Relaxed point defects in AlGaSSe (R3m)

Each is one defect in a periodic cell, named by the atoms that it adds and removes. Nearby atoms may have rearranged, and its site needn't be the most stable one. Unless it was free, the lattice is the bulk crystal's, which may come from another functional.

One Ga vacancy (Al12Ga11S12Se12, charge +1), relaxed in r2SCAN+rVV10:
47
Lattice="-5.4911 9.5109 0 -7.3215 2.1135 -7.9542 -9.1519 1.0568 7.9542" pbc="T T T"
Al -11.062 8.476 -7.806
Al -7.573 2.258 -7.243
Ga -9.147 5.236 -5.644
Ga -10.93 8.418 -5.297
Se -7.164 3.792 -5.205
Se -14.233 10.691 -5.165
Se -10.876 4.146 -4.337
Se -9.021 7.233 -4.264
Se -12.83 7.324 -4.241
Se -10.942 10.495 -4.133
S -3.735 2.164 -1.125
S -9.198 5.281 -1.082
S -11.067 8.448 -1.095
S -14.713 8.53 -1.089
S -7.378 2.153 -1.011
S -12.854 5.234 -0.992
S -5.474 5.316 -1.013
S -18.39 8.581 -0.975
S -16.555 5.23 -0.897
S -7.282 8.55 -0.883
S -16.587 11.67 -0.912
S -20.4 11.76 -0.447
Al -14.691 6.398 -0.17
Al -9.232 9.544 -0.204
Al -5.523 3.193 -0.053
Al -11.015 6.341 -0.096
Al -7.361 6.349 -0.144
Al -12.866 9.532 -0.072
Al -9.202 3.202 -0.017
Al -16.508 9.542 -0.007
Al -12.89 3.202 0.154
Ga -7.265 6.212 2.325
Ga -14.493 6.405 2.299
Ga -9.139 9.523 2.278
Ga -10.925 6.331 2.412
Ga -12.778 9.491 2.436
Ga -5.44 3.121 2.46
Ga -9.123 3.172 2.48
Ga -16.405 9.483 2.498
Ga -12.815 3.108 2.666
Se -12.775 5.329 3.643
Se -9.098 5.333 3.649
Se -10.877 8.451 3.595
Se -10.901 2.071 3.739
Se -7.288 2.082 3.665
Se -14.587 8.382 3.681
Al -11.057 4.292 7.787

One Ga vacancy (Al12Ga11S12Se12, charge +3), loosely relaxed in r2SCAN+rVV10:
47
Lattice="-5.4911 9.5109 0 -7.3215 2.1135 -7.9542 -9.1519 1.0568 7.9542" pbc="T T T"
Se -7.488 2 -5.498
Ga -9.299 5.281 -5.536
Ga -11.033 8.309 -5.53
Se -7.336 4.14 -4.415
Se -11.043 10.582 -4.412
Se -10.985 4.182 -4.163
Se -12.848 7.406 -4.173
Se -9.181 7.355 -4.239
S -12.806 5.285 -1.055
S -7.361 2.096 -0.956
S -3.725 2.121 -1.05
S -5.529 5.247 -1.023
S -9.176 5.26 -1
S -18.324 8.435 -1.035
S -11.014 8.449 -1.016
S -14.663 8.475 -1.03
S -16.467 11.596 -1.028
S -16.491 5.281 -0.925
S -20.141 11.604 -0.936
S -7.329 8.461 -0.837
Al -12.762 3.188 -0.081
Al -1.909 3.173 -0.066
Al -7.346 6.278 -0.07
Al -3.684 6.27 -0.061
Al -14.598 6.374 -0.084
Al -9.234 9.548 -0.082
Al -9.191 3.148 0.012
Al -5.538 3.148 0.004
Al -10.998 6.337 -0.032
Al -16.498 9.497 -0.034
Al -12.847 9.492 0
Ga -12.749 3.246 2.395
Ga -7.365 5.922 2.399
Ga -14.546 6.346 2.387
Ga -9.555 9.691 2.389
Ga -9.229 3.125 2.522
Ga -5.561 3.122 2.54
Ga -10.991 6.341 2.474
Ga -16.512 9.477 2.456
Ga -12.879 9.471 2.513
Se -11.086 2.061 3.737
Se -12.819 5.278 3.712
Se -14.72 8.378 3.723
Se -7.397 2.07 3.757
Se -9.183 5.29 3.774
Se -10.99 8.424 3.777
Al -9.107 1.075 7.851

One Ga vacancy (Al12Ga11S12Se12, charge -1), loosely relaxed in r2SCAN+rVV10:
47
Lattice="-5.4911 9.5109 0 -7.3215 2.1135 -7.9542 -9.1519 1.0568 7.9542" pbc="T T T"
Al -11.027 8.458 -7.808
Al -7.577 2.241 -7.111
Ga -9.165 5.284 -5.645
Ga -10.89 8.417 -5.328
Se -7.222 3.851 -5.128
Se -14.283 10.679 -5.085
Se -10.885 4.161 -4.324
Se -12.822 7.339 -4.256
Se -9.01 7.251 -4.216
Se -10.912 10.49 -4.186
S -3.717 2.166 -1.16
S -12.845 5.225 -1.052
S -9.198 5.271 -1.081
S -11.057 8.419 -1.108
S -14.709 8.531 -1.105
S -7.365 2.145 -1.019
S -5.468 5.314 -1.021
S -18.377 8.582 -1.048
S -16.562 11.658 -0.955
S -16.55 5.227 -0.842
S -7.272 8.542 -0.83
S -20.418 11.775 -0.396
Al -14.662 6.39 -0.164
Al -9.236 9.554 -0.192
Al -5.49 3.187 -0.067
Al -11.031 6.321 -0.085
Al -7.356 6.328 -0.119
Al -12.848 9.512 -0.094
Al -9.194 3.196 -0.023
Al -16.522 9.536 -0.025
Al -12.86 3.211 0.149
Ga -7.281 6.21 2.327
Ga -14.507 6.391 2.286
Ga -9.159 9.539 2.267
Ga -5.416 3.137 2.439
Ga -10.97 6.303 2.418
Ga -12.783 9.477 2.405
Ga -9.134 3.172 2.471
Ga -16.442 9.495 2.478
Ga -12.807 3.12 2.618
Se -7.273 2.082 3.627
Se -14.599 8.401 3.65
Se -10.893 8.449 3.592
Se -10.891 2.077 3.74
Se -12.801 5.327 3.682
Se -9.114 5.319 3.667
Al -11.065 4.316 7.802

One Ga vacancy (Al12Ga11S12Se12, charge -3), relaxed in r2SCAN+rVV10:
47
Lattice="-5.4911 9.5109 0 -7.3215 2.1135 -7.9542 -9.1519 1.0568 7.9542" pbc="T T T"
Al -6.948 2.32 -5.818
Ga -9.084 5.24 -5.59
Ga -10.988 8.541 -5.58
Se -14.455 10.669 -4.625
Se -10.961 4.201 -4.386
Se -12.818 7.407 -4.386
Se -9.167 7.384 -4.394
Se -7.339 4.259 -4.202
Se -10.955 10.537 -4.187
S -9.224 5.225 -1.062
S -11.072 8.425 -1.054
S -7.423 8.389 -1.12
S -7.339 2.107 -1.001
S -3.669 2.109 -1.047
S -12.882 5.241 -0.97
S -5.493 5.277 -1.047
S -18.336 8.447 -0.951
S -14.658 8.454 -0.997
S -16.492 11.623 -0.977
Al -7.375 6.39 -0.186
Al -9.127 9.435 -0.19
Al -13.031 3.08 -0.062
Al -5.472 3.18 -0.095
Al -14.824 6.218 -0.078
Al -11.038 6.31 -0.095
Al -16.487 9.507 -0.059
Al -9.19 3.155 -0.042
Al -12.851 9.491 -0.045
Ga -7.308 6.36 2.289
Ga -9.119 9.504 2.283
Ga -12.869 3.101 2.415
Ga -9.149 3.191 2.442
Ga -5.465 3.17 2.378
Ga -14.727 6.306 2.401
Ga -10.963 6.342 2.376
Ga -16.441 9.515 2.427
Ga -12.795 9.501 2.439
Se -7.287 2.131 3.624
Se -12.808 5.281 3.564
Se -9.113 5.339 3.609
Se -10.912 8.449 3.597
Se -10.957 2.113 3.656
Se -14.617 8.449 3.655
S -9.187 3.303 6.706
S -12.729 9.425 6.705
Al -10.878 4.159 7.818
Al -12.832 7.536 7.824

One Ga vacancy (Al12Ga11S12Se12, charge +2, atomic moments summing to 0.6 μB), loosely relaxed in r2SCAN+rVV10:
47
Lattice="-5.4911 9.5109 0 -7.3215 2.1135 -7.9542 -9.1519 1.0568 7.9542" pbc="T T T"
Se -13.433 11.536 -5.684
Ga -9.246 5.31 -5.534
Ga -10.97 8.429 -5.424
Se -7.393 4.025 -4.502
Se -10.974 4.196 -4.216
Se -9.131 7.344 -4.205
Se -12.838 7.406 -4.197
Se -10.963 10.522 -4.206
S -3.704 2.132 -1.054
S -7.366 2.093 -0.957
S -16.516 5.308 -0.987
S -12.819 5.258 -1.018
S -9.176 5.253 -1.01
S -5.51 5.264 -0.973
S -11.04 8.416 -1.041
S -7.369 8.446 -1.033
S -18.347 8.49 -0.987
S -14.664 8.462 -1.002
S -16.51 11.605 -0.959
S -20.204 11.648 -0.886
Al -9.224 9.519 -0.158
Al -1.896 3.202 -0.057
Al -14.628 6.344 -0.073
Al -7.354 6.326 -0.112
Al -5.526 3.142 -0.005
Al -12.825 3.181 0.027
Al -9.193 3.152 0.01
Al -11.003 6.317 -0.03
Al -3.695 6.335 0.035
Al -16.494 9.494 0.009
Al -12.836 9.484 -0.002
Ga -9.399 9.694 2.309
Ga -7.326 5.999 2.375
Ga -14.562 6.273 2.396
Ga -12.818 3.146 2.517
Ga -9.178 3.118 2.506
Ga -5.536 3.133 2.511
Ga -10.977 6.325 2.468
Ga -16.476 9.481 2.496
Ga -12.825 9.451 2.502
Se -7.349 2.058 3.735
Se -12.792 5.27 3.717
Se -9.143 5.296 3.736
Se -14.672 8.344 3.704
Se -10.89 8.439 3.711
Se -10.99 2.073 3.754
Al -9.241 1.108 7.852

One Ga vacancy (Al12Ga11S12Se12, charge -2, atomic moments summing to 0.4 μB), relaxed in r2SCAN+rVV10:
47
Lattice="-5.4911 9.5109 0 -7.3215 2.1135 -7.9542 -9.1519 1.0568 7.9542" pbc="T T T"
Al -7.28 2.122 -5.59
Ga -9.163 5.299 -5.617
Ga -10.975 8.436 -5.612
Se -10.966 4.214 -4.357
Se -7.318 4.235 -4.385
Se -12.815 7.4 -4.363
Se -14.631 10.576 -4.431
Se -10.96 10.558 -4.368
Se -9.161 7.388 -4.337
S -3.662 2.113 -1.056
S -9.186 5.241 -1.06
S -11.038 8.449 -1.055
S -7.384 8.414 -1.057
S -18.305 8.455 -1.06
S -14.64 8.487 -1.05
S -20.104 11.609 -1.054
S -7.314 2.118 -1.027
S -16.473 5.311 -1.038
S -12.832 5.271 -1.039
S -5.491 5.284 -1.049
S -16.443 11.615 -1.041
Al -7.353 6.402 -0.156
Al -9.109 9.454 -0.161
Al -12.881 3.104 -0.136
Al -9.155 3.163 -0.062
Al -5.46 3.187 -0.091
Al -14.731 6.319 -0.139
Al -11.008 6.326 -0.108
Al -16.489 9.502 -0.092
Al -12.826 9.511 -0.064
Ga -7.327 6.316 2.328
Ga -14.631 6.371 2.349
Ga -9.176 9.517 2.323
Ga -12.782 3.169 2.353
Ga -9.152 3.163 2.424
Ga -5.481 3.163 2.392
Ga -10.963 6.34 2.378
Ga -16.477 9.504 2.409
Ga -12.818 9.514 2.422
Se -10.981 2.107 3.637
Se -7.305 2.122 3.636
Se -12.806 5.291 3.584
Se -9.138 5.29 3.618
Se -10.967 8.449 3.607
Se -14.64 8.454 3.64
Al -10.902 4.203 7.805
Al -12.794 7.485 7.807

One Al vacancy (Al11Ga12S12Se12, charge -1), loosely relaxed in r2SCAN+rVV10:
47
Lattice="-5.4911 9.5109 0 -7.3215 2.1135 -7.9542 -9.1519 1.0568 7.9542" pbc="T T T"
Ga -9.222 5.313 -5.591
Ga -10.995 8.385 -5.598
Ga -7.317 2.118 -4.715
Se -10.969 4.224 -4.288
Se -7.297 4.373 -4.294
Se -12.809 7.402 -4.298
Se -9.166 7.394 -4.309
Se -14.771 10.493 -4.336
Se -10.846 10.51 -4.283
S -7.307 2.123 -0.993
S -3.662 2.119 -1.025
S -9.184 5.247 -1.027
S -12.819 5.283 -1.024
S -5.489 5.285 -1.024
S -7.35 8.433 -0.958
S -18.301 8.455 -1.024
S -14.637 8.491 -1.027
S -11.031 8.456 -1.019
S -20.131 11.634 -0.963
S -16.441 11.623 -1.015
S -16.463 5.275 -0.928
Al -12.871 3.122 -0.122
Al -5.452 3.195 -0.052
Al -14.709 6.329 -0.123
Al -11.004 6.333 -0.075
Al -7.349 6.396 -0.132
Al -16.483 9.51 -0.068
Al -9.109 9.464 -0.132
Al -9.157 3.17 -0.028
Al -12.826 9.509 -0.028
Ga -7.321 6.233 2.35
Ga -9.241 9.57 2.349
Ga -12.725 3.225 2.364
Ga -5.487 3.168 2.44
Ga -14.55 6.412 2.361
Ga -10.95 6.355 2.418
Ga -16.476 9.512 2.431
Ga -9.144 3.161 2.461
Ga -12.825 9.538 2.463
Se -12.792 5.305 3.64
Se -10.978 2.112 3.672
Se -7.305 2.133 3.689
Se -9.143 5.28 3.667
Se -14.642 8.467 3.679
Se -10.984 8.462 3.654
Al -10.904 4.202 7.833
Al -12.795 7.485 7.825

One Al vacancy (Al11Ga12S12Se12, charge -3), relaxed in r2SCAN+rVV10:
47
Lattice="-5.4911 9.5109 0 -7.3215 2.1135 -7.9542 -9.1519 1.0568 7.9542" pbc="T T T"
Ga -7.255 2.139 -5.992
Ga -9.087 5.27 -5.526
Ga -10.967 8.525 -5.518
Se -10.961 4.212 -4.325
Se -7.321 4.223 -4.26
Se -12.815 7.421 -4.322
Se -9.162 7.393 -4.298
Se -14.597 10.593 -4.325
Se -10.978 10.568 -4.239
S -16.474 5.387 -1.102
S -7.437 8.394 -1.086
S -20.041 11.582 -1.107
S -7.303 2.13 -0.967
S -3.649 2.117 -0.968
S -9.183 5.246 -0.978
S -5.486 5.299 -0.963
S -18.318 8.455 -0.952
S -14.633 8.489 -0.96
S -11.038 8.451 -0.973
S -16.442 11.626 -0.951
S -12.843 5.271 -0.945
Al -12.91 3.095 -0.051
Al -18.194 6.303 -0.064
Al -14.763 6.304 -0.056
Al -7.349 6.434 -0.076
Al -9.09 9.449 -0.079
Al -20.119 9.639 -0.06
Al -9.144 3.166 0.005
Al -5.452 3.195 -0.02
Al -11.009 6.328 -0.031
Al -16.488 9.507 -0.018
Al -12.822 9.526 0.004
Ga -12.858 3.122 2.449
Ga -14.705 6.326 2.443
Ga -10.982 6.343 2.445
Ga -7.336 6.397 2.416
Ga -9.106 9.474 2.413
Ga -9.147 3.173 2.485
Ga -5.474 3.18 2.456
Ga -16.474 9.512 2.475
Ga -12.819 9.515 2.485
Se -12.817 5.281 3.632
Se -10.974 2.118 3.686
Se -7.299 2.127 3.693
Se -9.147 5.3 3.666
Se -14.639 8.453 3.69
Se -10.967 8.455 3.658

One Al vacancy (Al11Ga12S12Se12, charge -2, atomic moments summing to 0.6 μB), loosely relaxed in r2SCAN+rVV10:
47
Lattice="-5.4911 9.5109 0 -7.3215 2.1135 -7.9542 -9.1519 1.0568 7.9542" pbc="T T T"
Ga -7.298 2.129 -5.694
Ga -9.172 5.314 -5.547
Ga -10.97 8.433 -5.55
Se -7.308 4.241 -4.378
Se -14.638 10.573 -4.413
Se -10.968 10.573 -4.366
Se -10.972 4.226 -4.283
Se -12.806 7.4 -4.293
Se -9.157 7.399 -4.265
S -7.305 2.128 -0.967
S -3.657 2.118 -0.993
S -9.182 5.246 -1
S -12.829 5.279 -0.982
S -5.49 5.289 -0.988
S -7.367 8.429 -0.954
S -18.299 8.46 -1.016
S -14.636 8.499 -0.997
S -11.034 8.453 -0.994
S -20.111 11.618 -0.96
S -16.435 11.616 -0.99
S -16.47 5.304 -0.938
Al -12.865 3.112 -0.077
Al -14.719 6.336 -0.076
Al -7.351 6.4 -0.083
Al -9.113 9.463 -0.085
Al -9.152 3.167 -0.005
Al -5.453 3.193 -0.026
Al -11.005 6.33 -0.044
Al -16.488 9.506 -0.036
Al -12.822 9.52 -0.006
Ga -12.768 3.168 2.407
Ga -10.97 6.348 2.446
Ga -7.33 6.3 2.398
Ga -14.616 6.395 2.408
Ga -9.192 9.53 2.396
Ga -9.154 3.168 2.482
Ga -5.482 3.168 2.458
Ga -16.478 9.51 2.467
Ga -12.817 9.514 2.482
Se -12.808 5.287 3.643
Se -10.975 2.109 3.701
Se -7.31 2.121 3.693
Se -9.149 5.29 3.686
Se -14.641 8.469 3.706
Se -10.974 8.454 3.682
Al -10.905 4.219 7.875
Al -12.785 7.477 7.872

One Se vacancy (Al12Ga12S12Se11, charge +2), relaxed in r2SCAN+rVV10:
47
Lattice="-5.4911 9.5109 0 -7.3215 2.1135 -7.9542 -9.1519 1.0568 7.9542" pbc="T T T"
Ga -7.309 2.112 -5.489
Ga -9.142 5.302 -5.491
Ga -10.963 8.465 -5.494
Se -7.335 4.231 -4.251
Se -12.839 7.362 -4.256
Se -9.132 7.412 -4.273
Se -14.646 10.56 -4.286
Se -11.028 4.214 -4.248
Se -10.972 10.553 -4.247
S -3.644 2.105 -1.059
S -9.16 5.303 -1.056
S -5.487 5.306 -1.05
S -16.499 11.616 -1.05
S -7.327 2.114 -0.994
S -16.468 5.279 -0.998
S -12.827 5.277 -0.986
S -14.665 8.437 -1.046
S -10.974 8.44 -1.037
S -18.306 8.451 -1.005
S -7.314 8.458 -1.016
S -20.132 11.639 -1.002
Al -9.189 3.189 -0.159
Al -5.459 3.188 -0.164
Al -12.822 9.479 -0.153
Al -7.322 6.345 -0.066
Al -16.476 9.512 -0.051
Al -9.145 9.512 -0.063
Al -12.814 3.164 -0.019
Al -14.653 6.339 -0.018
Al -10.988 6.332 -0.041
Ga -9.492 3.358 2.316
Ga -5.162 3.356 2.312
Ga -12.823 9.123 2.322
Ga -7.319 6.342 2.426
Ga -16.457 9.514 2.444
Ga -9.141 9.513 2.427
Ga -12.817 3.17 2.486
Ga -14.652 6.328 2.484
Ga -10.991 6.319 2.48
Se -10.92 2.1 3.726
Se -12.813 5.282 3.715
Se -9.111 5.25 3.714
Se -14.621 8.499 3.73
Se -10.983 8.486 3.697
Al -9.149 1.059 7.935
Al -10.979 4.224 7.914
Al -12.806 7.411 7.913

One Se vacancy (Al12Ga12S12Se11, charge -2), loosely relaxed in r2SCAN+rVV10:
47
Lattice="-5.4911 9.5109 0 -7.3215 2.1135 -7.9542 -9.1519 1.0568 7.9542" pbc="T T T"
Ga -7.346 2.086 -5.488
Ga -9.286 5.262 -5.522
Ga -11.04 8.389 -5.537
Se -11.124 4.23 -4.322
Se -7.369 4.215 -4.319
Se -12.851 7.374 -4.314
Se -9.206 7.369 -4.298
Se -10.98 10.545 -4.314
Se -14.718 10.556 -4.307
S -3.597 2.029 -1.206
S -5.536 5.38 -1.156
S -7.183 2.162 -1.126
S -16.481 5.304 -0.959
S -12.817 5.286 -0.985
S -9.154 5.263 -0.973
S -10.985 8.433 -0.994
S -18.29 8.468 -1.037
S -14.617 8.484 -0.969
S -7.307 8.457 -1.023
S -20.11 11.633 -0.968
S -16.416 11.645 -0.949
Al -5.276 3.279 -0.09
Al -7.313 6.345 -0.051
Al -3.699 6.256 -0.055
Al -9.139 9.523 -0.084
Al -8.972 3.118 0.018
Al -12.778 3.169 0.001
Al -1.962 3.187 -0.046
Al -10.97 6.335 -0.006
Al -14.644 6.364 -0.009
Al -16.459 9.523 -0.007
Al -12.769 9.636 -0.005
Ga -5.731 3.124 2.353
Ga -7.352 6.314 2.441
Ga -9.213 9.536 2.414
Ga -8.673 2.744 2.466
Ga -12.759 3.154 2.482
Ga -10.97 6.324 2.486
Ga -14.653 6.352 2.469
Ga -16.507 9.5 2.479
Ga -13.013 9.967 2.469
Se -10.904 2.111 3.639
Se -9.092 5.112 3.615
Se -14.649 8.462 3.647
Se -11.102 8.57 3.587
Se -12.814 5.283 3.687
Al -9.145 1.063 7.934

One Se vacancy (Al12Ga12S12Se11, charge -4), loosely relaxed in r2SCAN+rVV10:
47
Lattice="-5.4911 9.5109 0 -7.3215 2.1135 -7.9542 -9.1519 1.0568 7.9542" pbc="T T T"
Ga -11 8.344 -5.551
Ga -7.341 2.077 -5.527
Ga -9.137 5.271 -5.535
Se -12.848 7.168 -4.42
Se -10.912 4.138 -4.296
Se -7.268 4.225 -4.322
Se -9.148 7.372 -4.262
Se -14.623 10.438 -4.313
Se -11.04 10.498 -4.302
S -18.121 8.532 -1.169
S -3.619 1.97 -1.146
S -7.336 2.24 -1.089
S -9.218 5.373 -1.093
S -5.576 5.375 -1.118
S -12.833 5.285 -0.956
S -7.33 8.466 -0.99
S -20.148 11.581 -0.962
S -16.515 11.653 -1.022
S -16.486 5.313 -0.911
S -14.579 8.485 -0.947
S -11.058 8.473 -0.892
Al -9.143 3.222 -0.1
Al -7.364 6.343 -0.092
Al -12.872 3.139 -0.043
Al -2.218 3.44 0.007
Al -3.608 5.887 -0.025
Al -10.988 6.343 0.029
Al -14.673 6.361 -0.007
Al -16.417 9.545 -0.034
Al -9.168 9.503 -0.016
Al -4.947 3.461 0.085
Al -12.844 9.776 0.055
Ga -9.13 2.868 2.332
Ga -5.624 2.717 2.363
Ga -12.875 3.152 2.446
Ga -7.33 6.206 2.398
Ga -12.984 10.472 2.41
Ga -10.905 6.298 2.523
Ga -14.576 6.454 2.478
Ga -9.166 9.413 2.472
Ga -16.459 9.494 2.463
Se -11.059 2.11 3.644
Se -9.071 5.062 3.636
Se -14.521 8.61 3.623
Se -12.805 5.264 3.684
Se -10.975 8.424 3.665
Al -9.113 1.079 7.893

One Se vacancy (Al12Ga12S12Se11, charge +1, atomic moments summing to 0.4 μB), relaxed in r2SCAN+rVV10:
47
Lattice="-5.4911 9.5109 0 -7.3215 2.1135 -7.9542 -9.1519 1.0568 7.9542" pbc="T T T"
Ga -7.301 2.113 -5.483
Ga -9.19 5.304 -5.495
Ga -10.978 8.415 -5.495
Se -11.077 4.217 -4.303
Se -7.334 4.25 -4.282
Se -12.86 7.305 -4.314
Se -9.146 7.398 -4.253
Se -10.956 10.539 -4.272
Se -14.635 10.57 -4.265
S -7.328 2.113 -1.138
S -3.663 2.101 -1.016
S -16.474 5.291 -0.995
S -12.827 5.276 -1.009
S -9.158 5.292 -1.014
S -5.504 5.294 -1.009
S -14.649 8.449 -1.007
S -10.982 8.446 -1.006
S -18.302 8.455 -1.017
S -7.299 8.467 -1.024
S -20.126 11.626 -0.997
S -16.483 11.621 -1.009
Al -9.128 3.158 -0.144
Al -5.522 3.154 -0.149
Al -12.814 9.545 -0.138
Al -16.458 3.179 -0.015
Al -12.812 3.173 -0.015
Al -14.642 6.339 -0.017
Al -10.998 6.329 -0.032
Al -7.327 6.367 -0.034
Al -16.48 9.509 -0.026
Al -9.13 9.498 -0.037
Ga -5.568 3.113 2.365
Ga -9.127 3.18 2.364
Ga -7.317 6.361 2.446
Ga -9.131 9.501 2.44
Ga -12.783 9.556 2.378
Ga -12.783 3.169 2.471
Ga -11.018 6.313 2.458
Ga -14.629 6.362 2.47
Ga -16.473 9.503 2.458
Se -10.999 8.499 3.645
Se -10.874 2.116 3.663
Se -9.115 5.237 3.653
Se -12.823 5.276 3.71
Se -14.576 8.541 3.664
Al -10.99 4.234 7.923
Al -12.807 7.393 7.924

One Se vacancy (Al12Ga12S12Se11, charge -1, atomic moments summing to 0.5 μB), relaxed in r2SCAN+rVV10:
47
Lattice="-5.4911 9.5109 0 -7.3215 2.1135 -7.9542 -9.1519 1.0568 7.9542" pbc="T T T"
Ga -7.337 2.097 -5.483
Ga -9.247 5.287 -5.514
Ga -11.011 8.414 -5.52
Se -11.113 4.238 -4.339
Se -7.356 4.236 -4.316
Se -12.845 7.354 -4.33
Se -9.187 7.384 -4.275
Se -14.69 10.563 -4.284
Se -10.967 10.552 -4.301
S -7.268 2.124 -1.167
S -3.639 2.086 -1.096
S -5.507 5.319 -1.067
S -16.462 5.291 -0.971
S -12.815 5.28 -1.002
S -9.156 5.268 -0.988
S -10.985 8.438 -0.997
S -18.305 8.455 -1.024
S -14.634 8.469 -0.991
S -7.311 8.458 -1.026
S -20.117 11.644 -0.983
S -16.442 11.63 -0.969
Al -5.459 3.182 -0.104
Al -9.144 9.515 -0.064
Al -9.038 3.125 -0.015
Al -12.782 3.175 -0.004
Al -1.874 3.17 -0.046
Al -10.978 6.331 -0.014
Al -7.323 6.346 -0.044
Al -14.626 6.36 -0.013
Al -16.47 9.511 -0.012
Al -12.796 9.593 -0.037
Ga -8.712 2.812 2.446
Ga -5.73 3.105 2.374
Ga -7.34 6.336 2.441
Ga -9.182 9.524 2.421
Ga -12.96 9.932 2.445
Ga -12.75 3.162 2.477
Ga -10.974 6.322 2.474
Ga -14.634 6.368 2.465
Ga -16.497 9.495 2.475
Se -10.873 2.114 3.627
Se -9.085 5.127 3.605
Se -11.089 8.572 3.577
Se -12.813 5.283 3.691
Se -14.619 8.493 3.65
Al -12.826 7.379 7.905
Al -14.643 10.566 7.94

One Se vacancy (Al12Ga12S12Se11, charge -3, atomic moments summing to 0.4 μB), loosely relaxed in r2SCAN+rVV10:
47
Lattice="-5.4911 9.5109 0 -7.3215 2.1135 -7.9542 -9.1519 1.0568 7.9542" pbc="T T T"
Ga -7.336 2.08 -5.511
Ga -9.166 5.276 -5.525
Ga -11.017 8.334 -5.539
Se -12.868 7.199 -4.384
Se -10.944 4.16 -4.282
Se -7.288 4.217 -4.313
Se -9.162 7.375 -4.26
Se -14.651 10.475 -4.3
Se -11.017 10.5 -4.3
S -3.629 1.973 -1.191
S -5.581 5.388 -1.161
S -7.246 2.237 -1.088
S -18.185 8.513 -1.144
S -12.847 5.272 -0.97
S -9.206 5.334 -1.031
S -7.322 8.463 -1.009
S -16.466 11.648 -0.987
S -16.518 5.324 -0.909
S -14.589 8.492 -0.946
S -11.032 8.459 -0.932
S -20.143 11.57 -0.921
Al -9.068 3.181 -0.061
Al -7.343 6.352 -0.084
Al -12.843 3.137 -0.024
Al -5.065 3.405 -0.009
Al -2.2 3.372 0.002
Al -3.655 5.966 -0.028
Al -11.011 6.34 0.008
Al -14.681 6.357 -0.009
Al -16.447 9.529 -0.034
Al -9.153 9.509 -0.047
Al -12.801 9.735 0.019
Ga -8.998 2.847 2.403
Ga -5.608 2.829 2.367
Ga -7.33 6.25 2.406
Ga -9.158 9.462 2.446
Ga -12.882 10.287 2.437
Ga -12.843 3.155 2.462
Ga -10.959 6.33 2.5
Ga -14.598 6.422 2.474
Ga -16.481 9.486 2.46
Se -11.001 2.105 3.643
Se -9.093 5.106 3.62
Se -11.056 8.536 3.602
Se -14.549 8.579 3.609
Se -12.806 5.275 3.697
Al -9.131 1.083 7.91

One S vacancy (Al12Ga12S11Se12, charge -2), loosely relaxed in r2SCAN+rVV10:
47
Lattice="-5.4911 9.5109 0 -7.3215 2.1135 -7.9542 -9.1519 1.0568 7.9542" pbc="T T T"
Ga -7.324 2.124 -5.508
Ga -9.142 5.279 -5.482
Ga -10.996 8.447 -5.48
Se -10.947 4.2 -4.259
Se -7.271 4.24 -4.292
Se -9.131 7.411 -4.288
Se -14.642 10.582 -4.288
Se -10.981 10.583 -4.28
Se -12.802 7.409 -4.239
S -3.529 2.047 -1.032
S -9.12 5.122 -0.976
S -5.503 5.11 -0.958
S -16.442 5.268 -0.997
S -12.816 5.262 -1.008
S -7.313 8.342 -0.991
S -18.325 8.413 -0.982
S -14.598 8.53 -1.006
S -10.999 8.465 -1.007
S -20.199 11.557 -0.98
S -16.632 11.609 -1.046
Al -9.152 2.831 -0.055
Al -5.528 2.812 -0.053
Al -10.934 6.34 -0.118
Al -14.608 6.428 -0.102
Al -9.174 9.447 -0.093
Al -16.441 9.515 -0.089
Al -12.88 10.354 -0.13
Al -12.881 3.152 -0.031
Al -7.314 6.2 -0.03
Al -3.715 6.238 -0.015
Al -5.525 9.477 -0.04
Ga -12.808 9.717 2.292
Ga -9.177 3.223 2.429
Ga -5.442 3.188 2.435
Ga -14.623 6.372 2.383
Ga -10.965 6.362 2.37
Ga -16.469 9.531 2.398
Ga -9.145 9.519 2.398
Ga -12.818 3.193 2.451
Ga -7.314 6.327 2.469
Se -11.036 8.5 3.544
Se -12.797 5.328 3.628
Se -14.582 8.508 3.556
Se -11.004 2.115 3.67
Se -7.321 2.21 3.714
Se -9.18 5.342 3.693
Al -10.954 4.189 7.939

One S vacancy (Al12Ga12S11Se12, charge -4), loosely relaxed in r2SCAN+rVV10:
47
Lattice="-5.4911 9.5109 0 -7.3215 2.1135 -7.9542 -9.1519 1.0568 7.9542" pbc="T T T"
Ga -7.276 2.09 -5.566
Ga -9.181 5.235 -5.506
Ga -10.997 8.438 -5.512
Se -14.642 10.583 -4.376
Se -7.308 4.183 -4.298
Se -12.81 7.43 -4.255
Se -9.121 7.391 -4.336
Se -10.93 10.577 -4.301
Se -10.972 4.244 -4.208
S -3.729 2.248 -1.074
S -11.179 8.487 -1.106
S -16.499 5.244 -0.971
S -9.138 5.318 -0.969
S -5.456 5.32 -1.013
S -14.683 8.341 -1.048
S -7.29 8.475 -0.978
S -20.041 11.63 -0.984
S -16.332 11.657 -0.988
S -12.797 5.277 -0.948
S -18.263 8.461 -0.908
Al -7.295 6.397 -0.151
Al -8.568 2.716 -0.122
Al -5.886 3.045 -0.079
Al -12.687 3.149 -0.067
Al -10.917 6.448 -0.12
Al -16.325 9.556 -0.059
Al -1.918 3.126 -0.049
Al -14.667 6.323 -0.041
Al -12.939 9.812 -0.03
Al -10.23 10.13 0.238
Ga -9.012 3.059 2.301
Ga -7.272 6.32 2.346
Ga -12.741 3.146 2.415
Ga -5.468 3.17 2.385
Ga -14.641 6.339 2.444
Ga -10.927 6.379 2.375
Ga -12.752 9.407 2.427
Ga -16.404 9.503 2.419
Ga -9.238 9.537 2.439
Se -9.108 5.22 3.536
Se -10.911 2.111 3.632
Se -12.759 5.279 3.603
Se -7.252 2.045 3.696
Se -14.658 8.401 3.722
Se -10.938 8.362 3.791
Al -12.829 7.381 7.906
Al -14.662 10.488 7.86
